Relaxed structures from a DFT study of the reaction Si2H6(g) → Si2H5* + H* (dissociative adsorption) at the two atoms of one dimer (bare Si and bare Si) on otherwise Cl-covered Si(001)-2×1

They can include metastable forms and reference structures, such as a clean host or a free molecule. Learned potentials proposed many of the starting structures, and made any amorphous part.

A slab (Cl14H38Si114), relaxed in r2SCAN+rVV10 with the first 64 atoms held:
166
Lattice="15.3748 0 0 0 15.3748 0 0 0 27.5" pbc="T T F"
H 1.922 0.789 6
H 5.766 0.789 6
H 9.609 0.789 6
H 13.453 0.789 6
H 1.922 3.055 6
H 5.766 3.055 6
H 9.609 3.055 6
H 13.453 3.055 6
H 1.922 4.633 6
H 5.766 4.633 6
H 9.609 4.633 6
H 13.453 4.633 6
H 1.922 6.899 6
H 5.766 6.899 6
H 9.609 6.899 6
H 13.453 6.899 6
H 1.922 8.476 6
H 5.766 8.476 6
H 9.609 8.476 6
H 13.453 8.476 6
H 1.922 10.742 6
H 5.766 10.742 6
H 9.609 10.742 6
H 13.453 10.742 6
H 1.922 12.32 6
H 5.766 12.32 6
H 9.609 12.32 6
H 13.453 12.32 6
H 1.922 14.586 6
H 5.766 14.586 6
H 9.609 14.586 6
H 13.453 14.586 6
Si 1.922 1.922 6.968
Si 5.766 1.922 6.968
Si 9.609 1.922 6.968
Si 13.453 1.922 6.968
Si 1.922 5.766 6.968
Si 5.766 5.766 6.968
Si 9.609 5.766 6.968
Si 13.453 5.766 6.968
Si 1.922 9.609 6.968
Si 5.766 9.609 6.968
Si 9.609 9.609 6.968
Si 13.453 9.609 6.968
Si 1.922 13.453 6.968
Si 5.766 13.453 6.968
Si 9.609 13.453 6.968
Si 13.453 13.453 6.968
Si 0 1.922 8.327
Si 3.844 1.922 8.327
Si 7.687 1.922 8.327
Si 11.531 1.922 8.327
Si 0 5.766 8.327
Si 3.844 5.766 8.327
Si 7.687 5.766 8.327
Si 11.531 5.766 8.327
Si 0 9.609 8.327
Si 3.844 9.609 8.327
Si 7.687 9.609 8.327
Si 11.531 9.609 8.327
Si 0 13.453 8.327
Si 3.844 13.453 8.327
Si 7.687 13.453 8.327
Si 11.531 13.453 8.327
Si 3.877 0 9.685
Si 7.661 0 9.685
Si 11.564 0 9.684
Si 15.346 0 9.682
Si 3.874 3.844 9.685
Si 7.655 3.842 9.68
Si 11.562 3.842 9.683
Si 15.336 3.846 9.688
Si 3.874 7.687 9.684
Si 7.664 7.687 9.683
Si 11.564 7.687 9.685
Si 15.34 7.687 9.683
Si 3.874 11.531 9.685
Si 7.655 11.533 9.68
Si 11.562 11.532 9.683
Si 15.336 11.529 9.688
Si 1.924 0 10.964
Si 9.613 0 10.968
Si 1.918 3.843 10.962
Si 9.606 3.838 10.956
Si 1.919 7.687 10.96
Si 9.612 7.687 10.967
Si 1.919 11.531 10.962
Si 9.607 11.537 10.955
Si 5.771 0 11.12
Si 13.457 0 11.117
Si 5.768 3.843 11.119
Si 13.445 3.855 11.131
Si 5.771 7.687 11.112
Si 13.454 7.687 11.124
Si 5.768 11.532 11.118
Si 13.445 11.52 11.131
Si 1.923 1.922 12.286
Si 9.617 1.923 12.287
Si 1.915 5.766 12.283
Si 9.641 5.756 12.279
Si 1.915 9.609 12.283
Si 9.643 9.619 12.276
Si 1.924 13.452 12.286
Si 9.617 13.451 12.287
Si 5.772 1.923 12.519
Si 13.456 1.922 12.512
Si 5.771 5.771 12.513
Si 13.421 5.778 12.537
Si 5.77 9.604 12.512
Si 13.422 9.598 12.536
Si 5.772 13.452 12.518
Si 13.455 13.453 12.512
Si 7.797 9.626 13.748
Si 0.094 1.923 13.767
Si 3.755 1.922 13.765
Si 7.788 1.922 13.771
Si 11.448 1.928 13.768
Si 7.796 5.749 13.753
Si 0.082 5.767 13.763
Si 3.751 5.765 13.758
Si 11.411 5.866 13.81
Si 11.412 9.51 13.809
Si 0.082 9.608 13.762
Si 3.751 9.61 13.758
Si 11.447 13.446 13.769
Si 0.094 13.452 13.767
Si 3.755 13.454 13.765
Si 7.788 13.452 13.771
Si 8.677 7.689 14.747
Si 0.714 0 14.978
Si 3.133 0 14.979
Si 8.412 -0.001 14.981
Si 10.831 0 14.978
Si 0.714 3.848 14.977
Si 3.133 3.845 14.973
Si 8.447 3.842 14.966
Si 10.863 3.879 14.953
Si 0.706 7.688 14.974
Si 3.125 7.688 14.962
Si 0.714 11.527 14.977
Si 3.133 11.53 14.973
Si 8.446 11.531 14.965
Si 10.861 11.495 14.954
Si 10.992 7.689 15.303
H 7.745 7.707 16.23
Cl 0.013 -0.001 16.916
Cl 3.838 0 16.915
Cl 11.528 0 16.918
Cl 0.025 3.843 16.92
Cl 3.854 3.856 16.907
Cl 7.768 3.87 16.923
Cl 11.542 3.872 16.906
Cl 3.855 7.689 16.901
Cl 15.371 7.687 16.911
Cl 0.024 11.53 16.919
Cl 3.852 11.521 16.908
Cl 7.762 11.492 16.92
Cl 11.537 11.497 16.908
Cl 7.707 15.372 16.919
Si 7.523 7.676 17.787
H 6.696 6.46 17.941
H 6.716 8.898 17.989
H 10.338 6.414 18.495
H 10.35 8.875 18.55
Si 9.597 7.641 18.861
H 9.242 7.61 20.305

A slab (Cl14H38Si114), relaxed in r2SCAN+rVV10 with the first 64 atoms held:
166
Lattice="15.3748 0 0 0 15.3748 0 0 0 27.5" pbc="T T F"
H 1.922 0.789 6
H 5.766 0.789 6
H 9.609 0.789 6
H 13.453 0.789 6
H 1.922 3.055 6
H 5.766 3.055 6
H 9.609 3.055 6
H 13.453 3.055 6
H 1.922 4.633 6
H 5.766 4.633 6
H 9.609 4.633 6
H 13.453 4.633 6
H 1.922 6.899 6
H 5.766 6.899 6
H 9.609 6.899 6
H 13.453 6.899 6
H 1.922 8.476 6
H 5.766 8.476 6
H 9.609 8.476 6
H 13.453 8.476 6
H 1.922 10.742 6
H 5.766 10.742 6
H 9.609 10.742 6
H 13.453 10.742 6
H 1.922 12.32 6
H 5.766 12.32 6
H 9.609 12.32 6
H 13.453 12.32 6
H 1.922 14.586 6
H 5.766 14.586 6
H 9.609 14.586 6
H 13.453 14.586 6
Si 1.922 1.922 6.968
Si 5.766 1.922 6.968
Si 9.609 1.922 6.968
Si 13.453 1.922 6.968
Si 1.922 5.766 6.968
Si 5.766 5.766 6.968
Si 9.609 5.766 6.968
Si 13.453 5.766 6.968
Si 1.922 9.609 6.968
Si 5.766 9.609 6.968
Si 9.609 9.609 6.968
Si 13.453 9.609 6.968
Si 1.922 13.453 6.968
Si 5.766 13.453 6.968
Si 9.609 13.453 6.968
Si 13.453 13.453 6.968
Si 0 1.922 8.327
Si 3.844 1.922 8.327
Si 7.687 1.922 8.327
Si 11.531 1.922 8.327
Si 0 5.766 8.327
Si 3.844 5.766 8.327
Si 7.687 5.766 8.327
Si 11.531 5.766 8.327
Si 0 9.609 8.327
Si 3.844 9.609 8.327
Si 7.687 9.609 8.327
Si 11.531 9.609 8.327
Si 0 13.453 8.327
Si 3.844 13.453 8.327
Si 7.687 13.453 8.327
Si 11.531 13.453 8.327
Si 3.876 0 9.685
Si 7.661 0 9.687
Si 11.562 0 9.685
Si 15.344 0 9.684
Si 3.875 3.845 9.686
Si 7.656 3.841 9.68
Si 11.563 3.842 9.682
Si 15.338 3.845 9.686
Si 3.873 7.687 9.683
Si 7.664 7.687 9.682
Si 11.565 7.687 9.684
Si 15.34 7.687 9.683
Si 3.875 11.53 9.686
Si 7.656 11.533 9.68
Si 11.562 11.532 9.683
Si 15.338 11.53 9.686
Si 1.923 0 10.964
Si 9.612 -0.001 10.973
Si 1.919 3.843 10.961
Si 9.607 3.836 10.954
Si 1.919 7.688 10.96
Si 9.613 7.687 10.964
Si 1.919 11.533 10.961
Si 9.606 11.537 10.956
Si 5.769 0 11.121
Si 13.453 0 11.12
Si 5.771 3.845 11.12
Si 13.447 3.852 11.128
Si 5.77 7.687 11.111
Si 13.454 7.687 11.124
Si 5.771 11.53 11.121
Si 13.447 11.524 11.127
Si 1.922 1.923 12.286
Si 9.616 1.925 12.291
Si 1.916 5.765 12.282
Si 9.643 5.755 12.273
Si 1.916 9.61 12.281
Si 9.64 9.617 12.275
Si 9.615 13.449 12.292
Si 1.922 13.453 12.286
Si 5.769 1.923 12.518
Si 13.451 1.924 12.516
Si 5.775 5.774 12.514
Si 13.424 5.772 12.531
Si 5.775 9.6 12.516
Si 13.425 9.603 12.529
Si 5.77 13.451 12.519
Si 13.45 13.452 12.515
Si 7.804 5.759 13.75
Si 0.092 1.923 13.766
Si 3.752 1.923 13.767
Si 7.784 1.922 13.771
Si 11.443 1.933 13.779
Si 0.082 5.767 13.761
Si 3.753 5.763 13.756
Si 11.416 5.859 13.8
Si 11.416 9.519 13.797
Si 0.082 9.608 13.76
Si 3.752 9.613 13.755
Si 7.802 9.614 13.757
Si 7.784 13.45 13.774
Si 11.443 13.443 13.778
Si 0.092 13.452 13.766
Si 3.752 13.453 13.767
Si 8.705 7.684 14.768
Si 0.712 0 14.978
Si 3.131 0 14.979
Si 8.409 0 14.983
Si 10.828 0 14.982
Si 0.71 3.848 14.975
Si 3.129 3.847 14.975
Si 8.426 3.849 14.964
Si 10.845 3.885 14.964
Si 0.709 7.688 14.973
Si 3.127 7.689 14.952
Si 0.71 11.527 14.975
Si 3.129 11.529 14.975
Si 8.428 11.524 14.97
Si 10.848 11.491 14.964
Si 11.035 7.691 15.284
H 7.803 7.656 16.28
Cl 0.011 0 16.916
Cl 3.836 0.001 16.916
Cl 7.706 0.001 16.922
Cl 11.524 0 16.922
Cl 0.012 3.844 16.914
Cl 3.832 3.859 16.916
Cl 7.669 3.91 16.896
Cl 11.505 3.894 16.925
Cl 0.01 7.687 16.913
Cl 3.872 7.694 16.886
Cl 0.014 11.53 16.915
Cl 3.834 11.521 16.914
Cl 7.683 11.461 16.904
Cl 11.513 11.48 16.922
H 9.319 6.421 17.71
Si 8.447 7.613 17.725
H 9.218 8.87 17.813
H 5.833 6.254 18.915
H 5.81 8.695 19.129
Si 6.631 7.466 19.203
H 7.264 7.356 20.543

A slab (Cl14H38Si114), relaxed in r2SCAN+rVV10 with the first 64 atoms held:
166
Lattice="15.3748 0 0 0 15.3748 0 0 0 27.5" pbc="T T F"
H 1.922 0.789 6
H 5.766 0.789 6
H 9.609 0.789 6
H 13.453 0.789 6
H 1.922 3.055 6
H 5.766 3.055 6
H 9.609 3.055 6
H 13.453 3.055 6
H 1.922 4.633 6
H 5.766 4.633 6
H 9.609 4.633 6
H 13.453 4.633 6
H 1.922 6.899 6
H 5.766 6.899 6
H 9.609 6.899 6
H 13.453 6.899 6
H 1.922 8.476 6
H 5.766 8.476 6
H 9.609 8.476 6
H 13.453 8.476 6
H 1.922 10.742 6
H 5.766 10.742 6
H 9.609 10.742 6
H 13.453 10.742 6
H 1.922 12.32 6
H 5.766 12.32 6
H 9.609 12.32 6
H 13.453 12.32 6
H 1.922 14.586 6
H 5.766 14.586 6
H 9.609 14.586 6
H 13.453 14.586 6
Si 1.922 1.922 6.968
Si 5.766 1.922 6.968
Si 9.609 1.922 6.968
Si 13.453 1.922 6.968
Si 1.922 5.766 6.968
Si 5.766 5.766 6.968
Si 9.609 5.766 6.968
Si 13.453 5.766 6.968
Si 1.922 9.609 6.968
Si 5.766 9.609 6.968
Si 9.609 9.609 6.968
Si 13.453 9.609 6.968
Si 1.922 13.453 6.968
Si 5.766 13.453 6.968
Si 9.609 13.453 6.968
Si 13.453 13.453 6.968
Si 0 1.922 8.327
Si 3.844 1.922 8.327
Si 7.687 1.922 8.327
Si 11.531 1.922 8.327
Si 0 5.766 8.327
Si 3.844 5.766 8.327
Si 7.687 5.766 8.327
Si 11.531 5.766 8.327
Si 0 9.609 8.327
Si 3.844 9.609 8.327
Si 7.687 9.609 8.327
Si 11.531 9.609 8.327
Si 0 13.453 8.327
Si 3.844 13.453 8.327
Si 7.687 13.453 8.327
Si 11.531 13.453 8.327
Si 3.872 0 9.683
Si 7.656 0 9.685
Si 11.557 0 9.686
Si 15.341 0 9.686
Si 3.881 3.845 9.687
Si 7.658 3.842 9.682
Si 11.564 3.842 9.681
Si 15.343 3.845 9.686
Si 3.878 7.687 9.682
Si 7.656 7.687 9.684
Si 11.556 7.687 9.683
Si 15.345 7.687 9.685
Si 3.881 11.529 9.687
Si 7.657 11.533 9.682
Si 11.564 11.533 9.681
Si 15.343 11.53 9.686
Si 1.92 0 10.964
Si 9.605 0 10.971
Si 1.924 3.843 10.961
Si 9.613 3.836 10.955
Si 1.924 7.687 10.961
Si 9.608 7.687 10.966
Si 1.924 11.531 10.962
Si 9.612 11.539 10.955
Si 5.762 0 11.117
Si 13.447 0 11.122
Si 13.45 3.846 11.123
Si 5.774 3.851 11.126
Si 5.764 7.687 11.12
Si 13.448 7.687 11.114
Si 5.774 11.524 11.126
Si 13.449 11.529 11.123
Si 1.92 1.922 12.286
Si 9.601 1.924 12.29
Si 1.928 5.765 12.283
Si 9.581 5.754 12.275
Si 1.928 9.609 12.283
Si 9.581 9.621 12.274
Si 1.92 13.452 12.286
Si 9.601 13.451 12.29
Si 5.763 1.922 12.512
Si 13.446 1.924 12.52
Si 5.798 5.773 12.527
Si 13.447 5.774 12.52
Si 5.797 9.602 12.527
Si 13.447 9.6 12.519
Si 5.763 13.453 12.512
Si 13.446 13.451 12.52
Si 0.09 1.922 13.766
Si 3.75 1.923 13.766
Si 7.769 1.929 13.772
Si 11.431 1.924 13.775
Si 0.095 5.767 13.764
Si 3.767 5.762 13.756
Si 11.419 5.755 13.759
Si 7.805 5.861 13.798
Si 7.805 9.514 13.797
Si 0.095 9.607 13.764
Si 3.767 9.613 13.756
Si 11.418 9.621 13.758
Si 7.769 13.446 13.772
Si 0.089 13.453 13.766
Si 3.749 13.452 13.766
Si 11.43 13.451 13.775
Si 10.512 7.688 14.75
Si 0.711 0 14.979
Si 3.13 0 14.978
Si 8.387 0 14.981
Si 10.806 0 14.983
Si 0.712 3.845 14.974
Si 3.132 3.848 14.977
Si 10.771 3.845 14.968
Si 8.356 3.882 14.954
Si 0.746 7.687 14.963
Si 3.159 7.687 14.961
Si 0.712 11.529 14.974
Si 3.132 11.527 14.977
Si 8.355 11.492 14.954
Si 10.77 11.53 14.968
Si 8.198 7.687 15.287
H 11.329 7.695 16.306
Cl 0.007 -0.001 16.916
Cl 3.831 0.001 16.916
Cl 7.69 0 16.921
Cl 11.511 0 16.922
Cl 3.823 3.845 16.918
Cl 7.686 3.897 16.91
Cl 11.442 3.885 16.929
Cl 15.365 3.853 16.909
Cl 0.093 7.685 16.927
Cl 3.878 7.688 16.895
Cl 3.823 11.531 16.919
Cl 7.684 11.476 16.91
Cl 11.439 11.49 16.93
Cl 15.364 11.52 16.908
H 12.7 6.473 17.8
Si 11.881 7.703 17.777
H 12.723 8.917 17.78
H 8.772 7.776 18.355
Si 10.002 7.734 19.181
H 10.04 6.506 20.009
H 10.105 8.938 20.038
